Relaxed structures from a DFT study of As on Nb's site at the coherent twin boundary on (112) in Nb (Im-3m)

They can include metastable forms and reference structures, such as a clean host or a free molecule. Learned potentials proposed many of the starting structures, and made any amorphous part.

A guest at one site (AsNb155), relaxed in r2SCAN with the slip held:
156
Lattice="0 -9.3442 0 8.5832 4.6721 0 0 0 35.1298" pbc="T T T"
Nb 0.507 -7.008 0.665
Nb 3.364 -7.008 0.672
Nb 0.523 -2.336 0.669
Nb 3.377 -2.336 0.667
Nb 6.23 -2.336 0.668
Nb 6.233 2.336 0.668
Nb 2.416 -4.676 2.015
Nb 5.279 -4.682 2.015
Nb 8.142 -4.677 2.008
Nb 2.416 0.004 2.015
Nb 5.279 0.01 2.015
Nb 8.142 0.005 2.008
Nb 7.166 -2.336 3.334
Nb 1.436 -7.008 3.381
Nb 1.469 -2.336 3.366
Nb 4.336 -2.336 3.358
Nb 4.305 2.336 3.368
Nb 7.17 2.336 3.367
Nb 0.48 -4.665 4.71
Nb 3.347 -4.683 4.733
Nb 6.205 -4.677 4.724
Nb 0.48 -0.007 4.71
Nb 3.347 0.011 4.733
Nb 6.205 0.005 4.724
Nb 2.41 -2.336 6.014
Nb 8.105 2.336 6.044
Nb 2.347 -7.008 6.095
Nb 5.242 -2.336 6.055
Nb 8.068 -2.336 6.061
Nb 5.204 2.336 6.084
Nb 1.412 -4.672 7.37
Nb 4.275 -4.675 7.41
Nb 7.13 -4.7 7.373
Nb 1.412 0 7.37
Nb 4.275 0.002 7.41
Nb 7.13 0.028 7.373
As 0.527 -7.008 8.661
Nb 0.594 -2.336 8.735
Nb 3.372 -7.008 8.8
Nb 3.389 -2.336 8.757
Nb 6.306 -2.336 8.76
Nb 6.335 2.336 8.768
Nb 2.043 -4.737 10.092
Nb 4.898 -4.669 10.116
Nb 7.756 -4.624 10.088
Nb 4.898 -0.003 10.116
Nb 7.756 -0.048 10.088
Nb 2.043 0.065 10.092
Nb 0.069 -7.008 11.424
Nb 0.034 -2.336 11.465
Nb 2.886 -2.336 11.5
Nb 5.737 -2.336 11.489
Nb 5.793 2.336 11.491
Nb 2.983 -7.008 11.583
Nb 0.968 -4.708 12.8
Nb 3.838 -4.656 12.828
Nb 6.716 -4.65 12.797
Nb 0.968 0.036 12.8
Nb 3.838 -0.016 12.828
Nb 6.716 -0.022 12.797
Nb 7.678 2.336 14.143
Nb 1.94 -7.008 14.174
Nb 1.922 -2.336 14.15
Nb 4.786 -2.336 14.167
Nb 7.655 -2.336 14.188
Nb 4.83 2.336 14.176
Nb 0.032 -4.679 15.505
Nb 2.892 -4.674 15.517
Nb 5.76 -4.665 15.518
Nb 0.032 0.007 15.505
Nb 2.892 0.002 15.517
Nb 5.76 -0.007 15.518
Nb 0.99 -7.008 16.866
Nb 3.857 -7.008 16.878
Nb 0.969 -2.336 16.86
Nb 3.828 -2.336 16.872
Nb 6.694 -2.336 16.872
Nb 6.701 2.336 16.859
Nb 1.922 -4.671 18.214
Nb 4.782 -4.671 18.226
Nb 7.642 -4.672 18.216
Nb 1.922 -0.001 18.214
Nb 4.782 -0.001 18.226
Nb 7.642 0 18.216
Nb 0.006 -7.008 19.564
Nb 2.864 -7.008 19.562
Nb 2.86 -2.336 19.559
Nb 5.728 -2.336 19.563
Nb 5.724 2.336 19.572
Nb 8.578 2.336 19.559
Nb 0.953 -4.671 20.916
Nb 3.815 -4.671 20.922
Nb 6.677 -4.671 20.921
Nb 0.953 -0.002 20.916
Nb 3.815 -0.002 20.922
Nb 6.677 -0.001 20.921
Nb 1.912 -7.008 22.274
Nb 1.909 -2.336 22.27
Nb 4.774 -2.336 22.274
Nb 7.636 -2.336 22.274
Nb 4.77 2.336 22.279
Nb 7.631 2.336 22.275
Nb 0.026 -4.671 23.617
Nb 2.885 -4.67 23.617
Nb 5.747 -4.671 23.62
Nb 0.026 -0.001 23.617
Nb 2.885 -0.002 23.617
Nb 5.747 -0.001 23.62
Nb 0.972 -7.008 24.94
Nb 3.832 -7.008 24.94
Nb 0.971 -2.336 24.938
Nb 3.832 -2.336 24.94
Nb 6.693 -2.336 24.943
Nb 6.693 2.336 24.943
Nb 1.816 -4.672 26.326
Nb 4.679 -4.671 26.326
Nb 7.539 -4.672 26.326
Nb 1.816 0 26.326
Nb 4.679 -0.001 26.326
Nb 7.539 0 26.326
Nb 0.404 -7.008 27.688
Nb 3.267 -7.008 27.688
Nb 0.404 -2.336 27.69
Nb 3.264 -2.336 27.691
Nb 6.124 -2.336 27.692
Nb 6.127 2.336 27.692
Nb 2.428 -4.672 29.07
Nb 5.288 -4.671 29.071
Nb 8.15 -4.671 29.069
Nb 2.428 0 29.07
Nb 5.288 -0.001 29.071
Nb 8.15 -0.001 29.069
Nb 1.487 -7.008 30.392
Nb 1.487 -2.336 30.397
Nb 4.347 -2.336 30.397
Nb 7.209 -2.336 30.396
Nb 4.35 2.336 30.395
Nb 7.21 2.336 30.395
Nb 0.513 -4.673 31.74
Nb 3.375 -4.672 31.742
Nb 6.236 -4.673 31.741
Nb 0.513 0.001 31.74
Nb 3.375 0 31.742
Nb 6.236 0.001 31.741
Nb 2.417 -7.008 33.095
Nb 2.421 -2.336 33.096
Nb 5.279 -2.336 33.096
Nb 8.139 -2.336 33.094
Nb 5.279 2.336 33.094
Nb 8.142 2.336 33.096
Nb 1.464 -4.672 34.448
Nb 7.187 -4.676 34.448
Nb 1.464 0 34.448
Nb 7.187 0.004 34.448
Nb 4.323 -4.677 34.45
Nb 4.323 0.005 34.45

A guest at one site (AsNb155), relaxed in r2SCAN with the slip held:
156
Lattice="0 -9.3442 0 8.5832 4.6721 0 0 0 35.1298" pbc="T T T"
Nb 0.48 -7.003 0.656
Nb 3.34 -7.013 0.659
Nb 0.48 -2.341 0.656
Nb 3.34 -2.332 0.659
Nb 6.197 -2.322 0.671
Nb 6.197 2.322 0.671
Nb 2.41 -4.672 1.993
Nb 5.272 -4.672 1.991
Nb 8.11 -4.672 1.975
Nb 2.408 0 2.024
Nb 5.266 0 2.026
Nb 8.116 0 2.022
Nb 1.452 -6.998 3.348
Nb 1.452 -2.346 3.348
Nb 4.32 -2.334 3.381
Nb 7.178 -2.334 3.389
Nb 4.32 2.334 3.381
Nb 7.178 2.334 3.389
Nb 0.481 0 4.63
Nb 0.519 -4.672 4.723
Nb 3.41 -4.672 4.674
Nb 6.252 -4.672 4.719
Nb 3.325 0 4.764
Nb 6.205 0 4.754
Nb 2.431 -6.964 6.037
Nb 2.431 -2.38 6.037
Nb 5.293 -2.358 6.09
Nb 8.163 -2.35 6.063
Nb 5.293 2.358 6.09
Nb 8.163 2.35 6.063
As 1.497 0 7.175
Nb 1.488 -4.672 7.369
Nb 4.331 -4.672 7.386
Nb 4.318 0 7.387
Nb 7.239 0 7.39
Nb 7.294 -4.672 7.47
Nb 0.644 -7.054 8.742
Nb 0.644 -2.29 8.742
Nb 3.507 -6.97 8.766
Nb 3.507 -2.374 8.766
Nb 6.352 -2.345 8.784
Nb 6.352 2.345 8.784
Nb 1.892 0 10.025
Nb 1.986 -4.672 10.101
Nb 4.867 0 10.078
Nb 7.744 0 10.113
Nb 4.808 -4.672 10.189
Nb 7.57 -4.672 10.282
Nb 2.804 -7.07 11.464
Nb 2.804 -2.275 11.464
Nb 5.677 -2.318 11.513
Nb 8.558 -2.34 11.473
Nb 5.677 2.318 11.513
Nb 8.558 2.34 11.473
Nb 0.932 -4.672 12.811
Nb 3.77 -4.672 12.833
Nb 0.935 0 12.819
Nb 3.796 0 12.796
Nb 6.657 0 12.832
Nb 6.63 -4.672 12.872
Nb 1.92 -7.018 14.155
Nb 1.92 -2.326 14.155
Nb 4.769 -2.316 14.169
Nb 7.644 -2.324 14.176
Nb 4.769 2.316 14.169
Nb 7.644 2.324 14.176
Nb 0.027 -4.672 15.517
Nb 2.889 -4.672 15.492
Nb 5.752 -4.672 15.515
Nb 0.026 0 15.528
Nb 2.878 0 15.514
Nb 5.745 0 15.531
Nb 0.993 -7.006 16.872
Nb 3.852 -7.01 16.863
Nb 0.993 -2.338 16.872
Nb 3.852 -2.334 16.863
Nb 6.717 -2.334 16.879
Nb 6.717 2.334 16.879
Nb 1.949 -4.672 18.205
Nb 4.809 -4.672 18.21
Nb 7.673 -4.672 18.224
Nb 1.945 0 18.222
Nb 4.805 0 18.219
Nb 7.67 0 18.222
Nb 0.043 -7.006 19.567
Nb 2.902 -7.005 19.556
Nb 0.043 -2.338 19.567
Nb 2.902 -2.339 19.556
Nb 5.762 -2.335 19.561
Nb 5.762 2.335 19.561
Nb 1 -4.672 20.918
Nb 3.859 -4.672 20.91
Nb 6.721 -4.672 20.914
Nb 1.002 0 20.92
Nb 3.862 0 20.915
Nb 6.722 0 20.919
Nb 1.955 -7.008 22.271
Nb 1.955 -2.337 22.271
Nb 4.815 -2.338 22.269
Nb 7.677 -2.336 22.274
Nb 4.815 2.338 22.269
Nb 7.677 2.336 22.274
Nb 0.067 -4.672 23.618
Nb 2.927 -4.672 23.614
Nb 5.789 -4.672 23.615
Nb 0.068 0 23.617
Nb 2.928 0 23.615
Nb 5.788 0 23.616
Nb 1.007 -7.007 24.943
Nb 3.869 -7.007 24.941
Nb 1.007 -2.337 24.943
Nb 3.869 -2.337 24.941
Nb 6.729 -2.337 24.943
Nb 6.729 2.337 24.943
Nb 1.841 -4.672 26.322
Nb 4.703 -4.672 26.32
Nb 7.563 -4.672 26.321
Nb 1.84 0 26.323
Nb 4.702 0 26.319
Nb 7.563 0 26.321
Nb 0.383 -7.009 27.685
Nb 3.244 -7.008 27.683
Nb 0.383 -2.335 27.685
Nb 3.244 -2.337 27.683
Nb 6.105 -2.337 27.685
Nb 6.105 2.337 27.685
Nb 2.396 -4.672 29.073
Nb 5.257 -4.672 29.075
Nb 8.117 -4.672 29.074
Nb 2.398 0 29.068
Nb 5.259 0 29.069
Nb 8.119 0 29.071
Nb 1.448 -7.008 30.391
Nb 1.448 -2.336 30.391
Nb 4.31 -2.335 30.392
Nb 7.17 -2.336 30.394
Nb 4.31 2.335 30.392
Nb 7.17 2.336 30.394
Nb 0.471 -4.672 31.741
Nb 3.335 -4.672 31.736
Nb 6.195 -4.672 31.738
Nb 0.47 0 31.737
Nb 3.333 0 31.73
Nb 6.191 0 31.736
Nb 2.378 -7.009 33.083
Nb 2.378 -2.335 33.083
Nb 5.237 -2.333 33.091
Nb 8.1 -2.334 33.094
Nb 5.237 2.333 33.091
Nb 8.1 2.334 33.094
Nb 1.429 -4.672 34.446
Nb 4.29 -4.672 34.445
Nb 1.431 0 34.441
Nb 7.144 0 34.448
Nb 7.149 -4.672 34.458
Nb 4.282 0 34.453

A guest at one site (AsNb155), relaxed in r2SCAN with the slip held:
156
Lattice="0 -9.3442 0 8.5832 4.6721 0 0 0 35.1298" pbc="T T T"
Nb 0.497 -7.008 0.644
Nb 3.361 -7.008 0.684
Nb 0.508 -2.336 0.676
Nb 3.368 -2.336 0.671
Nb 6.229 -2.336 0.658
Nb 6.232 2.336 0.659
Nb 2.409 -4.677 2.019
Nb 5.274 -4.673 2.025
Nb 8.149 -4.658 2.022
Nb 2.409 0.005 2.019
Nb 5.274 0.001 2.025
Nb 8.149 -0.014 2.022
Nb 4.335 -2.336 3.328
Nb 1.465 -7.008 3.389
Nb 1.461 -2.336 3.376
Nb 7.191 -2.336 3.368
Nb 4.31 2.336 3.371
Nb 7.161 2.336 3.364
Nb 0.501 -4.68 4.715
Nb 3.355 -4.684 4.708
Nb 6.232 -4.665 4.717
Nb 0.501 0.008 4.715
Nb 3.355 0.012 4.708
Nb 6.232 -0.007 4.717
Nb 5.192 -2.336 6.03
Nb 5.246 2.336 6.038
As 2.41 -7.008 6.114
Nb 2.372 -2.336 6.051
Nb 8.12 -2.336 6.06
Nb 8.143 2.336 6.053
Nb 1.425 -4.663 7.367
Nb 4.258 -4.698 7.362
Nb 7.141 -4.673 7.361
Nb 1.425 -0.009 7.367
Nb 4.258 0.026 7.362
Nb 7.141 0.001 7.361
Nb 0.592 -7.008 8.715
Nb 3.44 -2.336 8.739
Nb 6.309 -2.336 8.731
Nb 6.307 2.336 8.743
Nb 3.497 -7.008 8.768
Nb 0.555 -2.336 8.79
Nb 2.017 -4.673 10.11
Nb 4.885 -4.67 10.099
Nb 7.755 -4.657 10.1
Nb 2.017 0.001 10.11
Nb 4.885 -0.002 10.099
Nb 7.755 -0.015 10.1
Nb 0.004 -7.008 11.494
Nb 2.875 -7.008 11.495
Nb 2.86 -2.336 11.486
Nb 5.729 -2.336 11.488
Nb 5.723 2.336 11.494
Nb 8.58 2.336 11.507
Nb 0.95 -4.676 12.82
Nb 3.817 -4.672 12.814
Nb 6.674 -4.665 12.816
Nb 0.95 0.003 12.82
Nb 3.817 0 12.814
Nb 6.674 -0.007 12.816
Nb 1.941 -7.008 14.157
Nb 1.93 -2.336 14.158
Nb 4.79 -2.336 14.153
Nb 7.652 -2.336 14.156
Nb 4.798 2.336 14.159
Nb 7.65 2.336 14.158
Nb 0.027 -4.676 15.516
Nb 2.889 -4.673 15.515
Nb 5.749 -4.67 15.514
Nb 0.027 0.004 15.516
Nb 2.889 0.001 15.515
Nb 5.749 -0.002 15.514
Nb 0.984 -7.008 16.871
Nb 3.844 -7.008 16.872
Nb 0.983 -2.336 16.869
Nb 3.842 -2.336 16.868
Nb 6.704 -2.336 16.872
Nb 6.705 2.336 16.869
Nb 1.93 -4.672 18.216
Nb 4.792 -4.671 18.216
Nb 7.653 -4.672 18.216
Nb 1.93 0 18.216
Nb 4.792 -0.001 18.216
Nb 7.653 0 18.216
Nb 0.017 -7.008 19.563
Nb 2.878 -7.008 19.564
Nb 0.016 -2.336 19.562
Nb 2.877 -2.336 19.565
Nb 5.739 -2.336 19.564
Nb 5.738 2.336 19.562
Nb 0.973 -4.672 20.919
Nb 3.834 -4.672 20.919
Nb 6.694 -4.672 20.918
Nb 0.973 0 20.919
Nb 3.834 0 20.919
Nb 6.694 0 20.918
Nb 1.929 -7.008 22.274
Nb 1.929 -2.336 22.273
Nb 4.791 -2.336 22.272
Nb 7.653 -2.336 22.272
Nb 4.79 2.336 22.274
Nb 7.651 2.336 22.273
Nb 0.042 -4.672 23.618
Nb 2.903 -4.671 23.619
Nb 5.764 -4.672 23.619
Nb 0.042 0 23.618
Nb 2.903 -0.001 23.619
Nb 5.764 0 23.619
Nb 0.984 -7.008 24.943
Nb 3.845 -7.008 24.944
Nb 0.985 -2.336 24.943
Nb 3.847 -2.336 24.945
Nb 6.706 -2.336 24.943
Nb 6.707 2.336 24.944
Nb 1.828 -4.673 26.325
Nb 4.689 -4.671 26.327
Nb 7.55 -4.672 26.325
Nb 1.828 0.001 26.325
Nb 4.689 -0.001 26.327
Nb 7.55 0 26.325
Nb 0.397 -7.008 27.691
Nb 3.257 -7.008 27.686
Nb 0.399 -2.336 27.689
Nb 3.259 -2.336 27.693
Nb 6.12 -2.336 27.692
Nb 6.119 2.336 27.689
Nb 2.417 -4.672 29.073
Nb 5.278 -4.673 29.074
Nb 8.14 -4.674 29.072
Nb 2.417 0 29.073
Nb 5.278 0.001 29.074
Nb 8.14 0.002 29.072
Nb 1.472 -7.008 30.395
Nb 1.473 -2.336 30.399
Nb 4.335 -2.336 30.4
Nb 7.198 -2.336 30.397
Nb 4.331 2.336 30.397
Nb 7.194 2.336 30.396
Nb 0.502 -4.671 31.74
Nb 3.361 -4.673 31.743
Nb 6.222 -4.675 31.74
Nb 0.502 -0.001 31.74
Nb 3.361 0.001 31.743
Nb 6.222 0.003 31.74
Nb 2.407 -7.008 33.102
Nb 2.412 -2.336 33.1
Nb 5.267 -2.336 33.094
Nb 8.124 -2.336 33.101
Nb 5.268 2.336 33.101
Nb 8.13 2.336 33.096
Nb 1.452 -4.672 34.453
Nb 4.311 -4.675 34.455
Nb 7.176 -4.677 34.453
Nb 1.452 0 34.453
Nb 4.311 0.003 34.455
Nb 7.176 0.005 34.453

A guest at one site (AsNb155), relaxed in r2SCAN with the slip held:
156
Lattice="0 -9.3442 0 8.5832 4.6721 0 0 0 35.1298" pbc="T T T"
Nb 0.513 -7.017 0.669
Nb 3.365 -7.008 0.659
Nb 0.513 -2.327 0.669
Nb 3.365 -2.336 0.659
Nb 6.236 -2.343 0.675
Nb 6.236 2.343 0.675
Nb 2.413 -4.672 2.001
Nb 5.235 -4.672 1.995
Nb 8.134 -4.672 2.005
As 2.42 0 2.004
Nb 5.277 0 2.002
Nb 8.175 0 2.017
Nb 1.448 -7.01 3.35
Nb 1.448 -2.334 3.35
Nb 4.294 -2.317 3.343
Nb 7.162 -2.331 3.346
Nb 4.294 2.317 3.343
Nb 7.162 2.331 3.346
Nb 0.475 -4.672 4.728
Nb 3.346 -4.672 4.684
Nb 6.229 -4.672 4.695
Nb 0.501 0 4.682
Nb 3.342 0 4.702
Nb 6.208 0 4.702
Nb 2.382 -7.01 6.037
Nb 2.382 -2.334 6.037
Nb 5.232 -2.329 6.029
Nb 8.106 -2.336 6.033
Nb 5.232 2.329 6.029
Nb 8.106 2.336 6.033
Nb 1.435 0 7.349
Nb 1.428 -4.672 7.366
Nb 4.292 -4.672 7.352
Nb 7.149 -4.672 7.367
Nb 4.295 0 7.388
Nb 7.147 0 7.376
Nb 0.595 -7.009 8.748
Nb 3.452 -7.006 8.747
Nb 0.595 -2.335 8.748
Nb 3.452 -2.338 8.747
Nb 6.314 -2.341 8.743
Nb 6.314 2.341 8.743
Nb 2.021 -4.672 10.11
Nb 4.887 -4.672 10.106
Nb 7.75 -4.672 10.109
Nb 2.03 0 10.108
Nb 4.896 0 10.11
Nb 7.752 0 10.112
Nb 0.009 -7.011 11.494
Nb 2.87 -7.008 11.494
Nb 0.009 -2.333 11.494
Nb 2.87 -2.336 11.494
Nb 5.731 -2.34 11.495
Nb 5.731 2.34 11.495
Nb 0.951 -4.672 12.818
Nb 3.813 -4.672 12.816
Nb 6.675 -4.672 12.818
Nb 0.956 0 12.816
Nb 3.817 0 12.819
Nb 6.674 0 12.817
Nb 1.929 -7.008 14.163
Nb 1.929 -2.336 14.163
Nb 4.789 -2.337 14.163
Nb 7.65 -2.337 14.163
Nb 4.789 2.337 14.163
Nb 7.65 2.337 14.163
Nb 0.025 -4.672 15.518
Nb 2.885 -4.672 15.518
Nb 5.748 -4.672 15.519
Nb 0.025 0 15.518
Nb 2.886 0 15.518
Nb 5.747 0 15.517
Nb 0.981 -7.008 16.872
Nb 3.842 -7.008 16.873
Nb 0.981 -2.336 16.872
Nb 3.842 -2.336 16.873
Nb 6.703 -2.336 16.873
Nb 6.703 2.336 16.873
Nb 1.929 -4.672 18.219
Nb 4.79 -4.672 18.22
Nb 7.651 -4.672 18.22
Nb 1.928 0 18.22
Nb 4.789 0 18.22
Nb 7.65 0 18.22
Nb 0.015 -7.008 19.567
Nb 2.876 -7.008 19.567
Nb 0.015 -2.336 19.567
Nb 2.876 -2.336 19.567
Nb 5.738 -2.336 19.567
Nb 5.738 2.336 19.567
Nb 0.972 -4.672 20.922
Nb 3.833 -4.672 20.922
Nb 6.694 -4.672 20.922
Nb 0.971 0 20.922
Nb 3.833 0 20.922
Nb 6.695 0 20.922
Nb 1.929 -7.008 22.277
Nb 1.929 -2.336 22.277
Nb 4.79 -2.336 22.278
Nb 7.651 -2.336 22.277
Nb 4.79 2.336 22.278
Nb 7.651 2.336 22.277
Nb 0.043 -4.672 23.622
Nb 2.905 -4.672 23.624
Nb 5.764 -4.672 23.623
Nb 0.041 0 23.623
Nb 2.903 0 23.62
Nb 5.765 0 23.622
Nb 0.986 -7.008 24.946
Nb 3.847 -7.01 24.947
Nb 0.986 -2.336 24.946
Nb 3.847 -2.335 24.947
Nb 6.709 -2.337 24.947
Nb 6.709 2.337 24.947
Nb 1.828 -4.672 26.331
Nb 4.689 -4.672 26.332
Nb 7.553 -4.672 26.332
Nb 1.828 0 26.325
Nb 4.689 0 26.33
Nb 7.55 0 26.327
Nb 0.399 -7.006 27.692
Nb 3.259 -7.011 27.694
Nb 0.399 -2.339 27.692
Nb 3.259 -2.334 27.694
Nb 6.12 -2.332 27.694
Nb 6.12 2.332 27.694
Nb 2.424 -4.672 29.077
Nb 5.281 -4.672 29.074
Nb 8.137 -4.672 29.083
Nb 2.421 0 29.079
Nb 5.282 0 29.085
Nb 8.145 0 29.077
Nb 1.477 -7.009 30.4
Nb 1.477 -2.335 30.4
Nb 4.337 -2.333 30.404
Nb 7.2 -2.331 30.404
Nb 4.337 2.333 30.404
Nb 7.2 2.331 30.404
Nb 3.368 -4.672 31.745
Nb 6.229 -4.672 31.739
Nb 0.494 0 31.724
Nb 6.229 0 31.743
Nb 0.506 -4.672 31.752
Nb 3.36 0 31.763
Nb 2.404 -7.009 33.101
Nb 2.404 -2.335 33.101
Nb 5.266 -2.334 33.115
Nb 8.14 -2.345 33.112
Nb 5.266 2.334 33.115
Nb 8.14 2.345 33.112
Nb 4.334 -4.672 34.419
Nb 1.46 -4.672 34.464
Nb 7.182 -4.672 34.453
Nb 1.46 0 34.453
Nb 4.302 0 34.472
Nb 7.155 0 34.458

A guest at one site (AsNb155), relaxed in r2SCAN with the slip held:
156
Lattice="0 -9.3442 0 8.5832 4.6721 0 0 0 35.1298" pbc="T T T"
Nb 3.319 -2.336 0.649
As 0.498 -7.008 0.657
Nb 3.362 -7.008 0.656
Nb 0.498 -2.336 0.657
Nb 6.217 -2.336 0.658
Nb 6.26 2.336 0.665
Nb 2.395 -4.683 1.989
Nb 5.257 -4.68 1.989
Nb 8.129 -4.673 2
Nb 2.395 0.01 1.989
Nb 5.257 0.008 1.989
Nb 8.129 0.001 2
Nb 1.445 -7.008 3.342
Nb 1.447 -2.336 3.336
Nb 4.332 -2.336 3.344
Nb 7.188 -2.336 3.323
Nb 4.307 2.336 3.347
Nb 7.158 2.336 3.378
Nb 0.5 -4.674 4.695
Nb 3.348 -4.681 4.686
Nb 6.223 -4.673 4.684
Nb 0.5 0.002 4.695
Nb 3.348 0.009 4.686
Nb 6.223 0.001 4.684
Nb 2.381 -2.336 6.036
Nb 5.237 -2.336 6.043
Nb 8.103 -2.336 6.027
Nb 5.239 2.336 6.046
Nb 8.104 2.336 6.045
Nb 2.386 -7.008 6.062
Nb 1.438 -4.672 7.367
Nb 4.299 -4.668 7.363
Nb 7.162 -4.672 7.363
Nb 1.438 0 7.367
Nb 4.299 -0.004 7.363
Nb 7.162 0 7.363
Nb 0.592 -7.008 8.746
Nb 3.456 -7.008 8.74
Nb 0.594 -2.336 8.748
Nb 3.454 -2.336 8.746
Nb 6.315 -2.336 8.74
Nb 6.317 2.336 8.75
Nb 2.026 -4.672 10.114
Nb 4.889 -4.67 10.112
Nb 7.748 -4.67 10.113
Nb 2.026 0 10.114
Nb 4.889 -0.002 10.112
Nb 7.748 -0.002 10.113
Nb 0.01 -7.008 11.495
Nb 2.872 -7.008 11.495
Nb 0.006 -2.336 11.495
Nb 2.87 -2.336 11.495
Nb 5.731 -2.336 11.495
Nb 5.729 2.336 11.496
Nb 0.952 -4.672 12.82
Nb 3.813 -4.672 12.821
Nb 6.673 -4.671 12.82
Nb 0.952 0 12.82
Nb 3.813 0 12.821
Nb 6.673 -0.001 12.82
Nb 1.928 -7.008 14.165
Nb 1.928 -2.336 14.165
Nb 4.788 -2.336 14.165
Nb 7.65 -2.336 14.165
Nb 4.789 2.336 14.165
Nb 7.65 2.336 14.164
Nb 0.024 -4.672 15.52
Nb 2.885 -4.672 15.52
Nb 5.746 -4.672 15.519
Nb 0.024 0 15.52
Nb 2.885 0 15.52
Nb 5.746 0 15.519
Nb 0.981 -7.008 16.875
Nb 3.842 -7.008 16.875
Nb 0.98 -2.336 16.874
Nb 3.842 -2.336 16.875
Nb 6.703 -2.336 16.875
Nb 6.703 2.336 16.875
Nb 1.928 -4.672 18.222
Nb 4.79 -4.672 18.222
Nb 7.651 -4.672 18.222
Nb 1.928 0 18.222
Nb 4.79 0 18.222
Nb 7.651 0 18.222
Nb 0.015 -7.008 19.568
Nb 2.876 -7.008 19.569
Nb 0.016 -2.336 19.569
Nb 2.876 -2.336 19.569
Nb 5.737 -2.336 19.568
Nb 5.737 2.336 19.569
Nb 0.972 -4.672 20.924
Nb 3.834 -4.672 20.924
Nb 6.694 -4.672 20.924
Nb 0.972 0 20.924
Nb 3.834 0 20.924
Nb 6.694 0 20.924
Nb 1.929 -7.008 22.278
Nb 1.93 -2.336 22.279
Nb 4.791 -2.336 22.279
Nb 7.652 -2.336 22.279
Nb 4.791 2.336 22.279
Nb 7.651 2.336 22.279
Nb 0.044 -4.672 23.624
Nb 2.906 -4.673 23.624
Nb 5.766 -4.672 23.623
Nb 0.044 0 23.624
Nb 2.906 0.001 23.624
Nb 5.766 0 23.623
Nb 0.985 -7.008 24.949
Nb 3.849 -7.008 24.949
Nb 0.99 -2.336 24.949
Nb 3.85 -2.336 24.948
Nb 6.707 -2.336 24.948
Nb 6.709 2.336 24.949
Nb 1.831 -4.674 26.331
Nb 4.69 -4.674 26.332
Nb 7.553 -4.672 26.329
Nb 1.831 0.002 26.331
Nb 4.69 0.002 26.332
Nb 7.553 0 26.329
Nb 0.404 -7.008 27.698
Nb 3.264 -7.008 27.704
Nb 0.402 -2.336 27.695
Nb 3.263 -2.336 27.694
Nb 6.123 -2.336 27.704
Nb 6.125 2.336 27.697
Nb 2.417 -4.672 29.081
Nb 5.28 -4.676 29.081
Nb 8.141 -4.672 29.077
Nb 2.417 0 29.081
Nb 5.28 0.004 29.081
Nb 8.141 0 29.077
Nb 1.476 -7.008 30.417
Nb 1.475 -2.336 30.398
Nb 4.34 -2.336 30.398
Nb 7.193 -2.336 30.382
Nb 4.342 2.336 30.4
Nb 7.199 2.336 30.407
Nb 0.496 -4.674 31.748
Nb 0.496 0.002 31.748
Nb 3.356 -4.672 31.759
Nb 6.231 -4.663 31.758
Nb 3.356 -0.001 31.759
Nb 6.231 -0.009 31.758
Nb 2.391 -7.008 33.12
Nb 2.422 -2.336 33.065
Nb 5.272 -2.336 33.097
Nb 8.134 -2.336 33.102
Nb 5.247 2.336 33.1
Nb 8.132 2.336 33.108
Nb 1.45 -4.671 34.444
Nb 1.45 -0.001 34.444
Nb 4.322 -4.664 34.455
Nb 7.184 -4.662 34.455
Nb 4.322 -0.008 34.455
Nb 7.184 -0.01 34.455
